Relaxed structures: Hg0.6875Cd0.0625Mg0.25S0.6875Te0.3125/Hg0.0625Zn0.375Mg0.5625Se0.8125Te0.1875 on ZnTe(110)

Each layer is strained to the substrate's lattice, and an alloy is one quasirandom cell.

Bulk Hg0.0625Zn0.375Mg0.5625Se0.8125Te0.1875, strained in its (110) plane (1 Hg, 9 Mg, 13 Se, 3 Te and 6 Zn atoms), relaxed in r2SCAN+rVV10:
32
Lattice="8.6083 0 0 0 12.174 0 0 0 8.2061" pbc="T T T"
Zn 0.136 6.04 0.931
Se 2.222 10.603 0.93
Hg 0.06 0.064 0.993
Mg 4.13 0.176 0.973
Se 2.18 4.565 1.002
Te 6.451 4.648 0.957
Zn 4.2 6.108 0.992
Te 6.349 10.701 1.005
Se 4.266 7.528 3.045
Se 4.187 1.613 3.102
Zn 2.155 3.09 3.058
Te 0.042 7.516 3.088
Mg 2.246 9.165 3.075
Se 0.114 1.654 3.166
Mg 6.446 2.951 3.16
Mg 6.363 9.054 3.19
Se 2.196 4.464 5.126
Mg 4.273 6.001 5.134
Mg 4.267 0.004 5.159
Se 6.434 4.534 5.182
Se 2.169 10.629 5.211
Se 6.453 10.706 5.168
Mg 0.053 12.172 5.177
Mg 0.054 5.864 5.296
Se 0.041 1.748 7.101
Se 4.281 1.694 7.128
Zn 6.444 3.01 7.118
Mg 6.441 8.947 7.095
Zn 2.192 3.091 7.173
Se 0.112 7.604 7.207
Se 4.186 7.589 7.19
Zn 2.156 9.079 7.168

A superlattice of the two layers (2 Cd, 24 Hg, 26 Mg, 22 S, 26 Se, 16 Te and 12 Zn atoms), relaxed in r2SCAN:
128
Lattice="8.6083 0 0 0 12.174 0 0 0 33.3595" pbc="T T T"
S 2.247 10.588 0.944
Hg 0.143 12.091 0.922
S 6.389 4.522 0.991
Te 2.244 4.571 0.966
Te 6.367 10.681 1.013
Mg 4.072 0.075 1.089
Hg 8.492 6.063 1.1
Mg 4.531 6.184 1.085
Hg 6.413 2.686 2.957
S 0.014 1.358 3.091
Hg 2.092 2.84 3.119
S 4.308 7.592 3.081
Hg 2.167 9.104 3.117
S 4.225 1.314 3.173
S 0.041 7.63 3.171
Hg 6.493 9.035 3.261
Te 6.507 4.446 5.119
Hg 4.189 5.998 5.11
S 2.18 4.375 5.181
Hg 0.247 6.026 5.234
S 2.212 10.725 5.211
S 6.354 10.789 5.172
Mg 4.273 12.138 5.236
Hg 8.577 12.117 5.262
Cd 2.157 2.858 7.224
Hg 6.254 9.214 7.173
S 4.236 1.331 7.327
S 0.001 1.474 7.335
Mg 2.15 9.504 7.327
Hg 6.364 2.881 7.408
Te 4.089 7.533 7.429
Te 0.007 7.741 7.38
Hg 0.129 12.128 9.422
Mg 4.066 0.153 9.487
S 6.382 4.422 9.518
Te 2.213 4.471 9.529
S 2.253 10.696 9.453
Te 6.347 10.748 9.526
Hg 8.45 5.965 9.568
Mg 4.528 6.014 9.737
Hg 6.419 2.631 11.472
Hg 2.175 9.078 11.536
S 0.016 1.332 11.618
S 4.23 1.291 11.632
S 0.034 7.638 11.605
S 4.319 7.591 11.598
Hg 2.094 2.806 11.752
Hg 6.497 9.072 11.756
Te 6.509 4.44 13.579
Hg 4.214 5.997 13.636
Hg 0.204 6.053 13.638
S 2.174 4.418 13.739
S 2.221 10.704 13.651
Mg 4.283 12.111 13.696
S 6.362 10.717 13.76
Hg 8.572 12.064 13.777
S 4.199 1.42 15.715
S 0.052 1.51 15.803
Hg 6.379 9.116 15.812
Mg 2.139 9.504 15.754
Hg 6.396 2.843 15.875
Cd 2.152 3.004 15.851
Te 0.116 7.62 15.919
Te 4.094 7.551 15.944
Mg 4.131 0.32 17.881
Hg 0.071 0.149 17.996
Te 6.438 4.628 18.032
Zn 0.13 5.986 17.993
Se 2.259 10.758 17.98
Te 6.336 10.848 18.022
Se 2.165 4.542 18.09
Zn 4.172 6.051 18.106
Se 4.198 1.653 20.089
Zn 2.159 3.104 20.137
Te 0.037 7.591 20.07
Se 4.268 7.56 20.089
Mg 6.337 9.111 20.142
Mg 2.278 9.222 20.059
Se 0.114 1.688 20.194
Mg 6.453 2.959 20.228
Mg 4.28 0.046 22.145
Se 6.458 10.745 22.135
Mg 0.058 0.013 22.173
Se 2.187 4.525 22.159
Se 6.442 4.583 22.214
Mg 4.279 6.032 22.18
Se 2.189 10.667 22.209
Mg 0.044 5.94 22.285
Se 4.292 1.728 24.125
Se 0.046 1.77 24.096
Mg 6.486 9.012 24.069
Zn 2.195 3.114 24.178
Zn 6.458 3.055 24.152
Se 4.232 7.645 24.203
Se 0.14 7.663 24.204
Zn 2.204 9.131 24.182
Zn 0.145 6.104 26.142
Hg 0.067 0.093 26.204
Mg 4.138 0.236 26.196
Se 2.189 4.621 26.188
Te 6.469 4.689 26.203
Zn 4.215 6.151 26.201
Se 2.247 10.652 26.158
Te 6.348 10.751 26.184
Zn 2.166 3.158 28.234
Se 4.21 1.686 28.314
Te 0.055 7.59 28.293
Se 4.275 7.561 28.259
Mg 2.287 9.224 28.309
Se 0.13 1.714 28.356
Mg 6.472 3.009 28.423
Mg 6.348 9.101 28.36
Mg 0.056 0.055 30.343
Se 2.2 4.509 30.292
Se 6.464 10.807 30.284
Mg 4.301 0.091 30.369
Mg 4.289 6.04 30.353
Se 2.2 10.723 30.426
Se 6.455 4.583 30.477
Mg 0.064 5.947 30.512
Zn 2.198 2.984 32.229
Mg 6.48 9.065 32.178
Se 0.007 1.75 32.311
Se 4.269 7.697 32.335
Se 0.114 7.774 32.335
Se 4.329 1.673 32.417
Zn 2.212 9.188 32.403
Zn 6.446 3.126 32.462
